Relaxed surfaces of La4N2F (P-3m1)

Miller indices refer to the conventional cell with roughly a = 3.6 Å, c = 12.8 Å. A slab's termination, or an adsorbate's site, needn't be the most stable one. Unless it was free, the lattice is the bulk crystal's, which may come from another functional.

A (0001) slab (1 F, 4 La and 2 N atoms), relaxed in RPBE:
7
Lattice="3.7292 0 0 -1.8646 3.2296 0 0 0 24.9328" pbc="T T F"
La 0 0 7.832
N 0 2.153 9.302
La 1.865 1.077 10.618
F 0 0 12.466
La 0 2.153 14.315
N 1.865 1.077 15.631
La 0 0 17.101

A (0001) slab with N added as an adsorbate (3 F, 12 La and 7 N atoms), relaxed in RPBE with the first 12 atoms held:
22
Lattice="0 6.4592 0 -5.5939 3.2296 0 0 0 24.9328" pbc="T T F"
La 0 0 6.582
La -1.865 3.23 6.582
La -3.729 6.459 6.582
N -3.729 2.153 8.052
N 0 2.153 8.052
N -1.865 5.383 8.052
La -1.865 1.077 9.368
La -3.729 4.306 9.368
La 0 4.306 9.368
F 0 0 11.216
F -1.865 3.23 11.216
F -3.729 6.459 11.216
La -0.001 2.153 12.924
La -1.865 5.382 13.086
La -3.73 8.612 13.086
N -1.781 1.125 14.293
N 0 4.208 14.294
N -3.814 4.355 14.294
La -0.001 0.106 15.96
La -1.773 3.175 15.96
La -3.824 6.404 15.959
N -0.001 2.152 16.921

A (0001) slab with N added as an adsorbate (3 F, 12 La and 7 N atoms), relaxed in RPBE with the first 12 atoms held:
22
Lattice="0 6.4592 0 -5.5939 3.2296 0 0 0 24.9328" pbc="T T F"
La 0 0 6.582
La -1.865 3.23 6.582
La -3.729 6.459 6.582
N -3.729 2.153 8.052
N 0 2.153 8.052
N -1.865 5.383 8.052
La -1.865 1.077 9.368
La -3.729 4.306 9.368
La 0 4.306 9.368
F 0 0 11.216
F -1.865 3.23 11.216
F -3.729 6.459 11.216
La -0.023 2.167 13.072
La -1.841 5.397 13.071
La -3.729 8.585 13.072
N -3.729 4.306 14.106
N -1.865 1.076 14.268
N 0 4.306 14.268
La -5.497 3.286 16.034
La -1.962 3.286 16.035
La -3.729 6.347 16.035
N -3.729 4.306 17.036
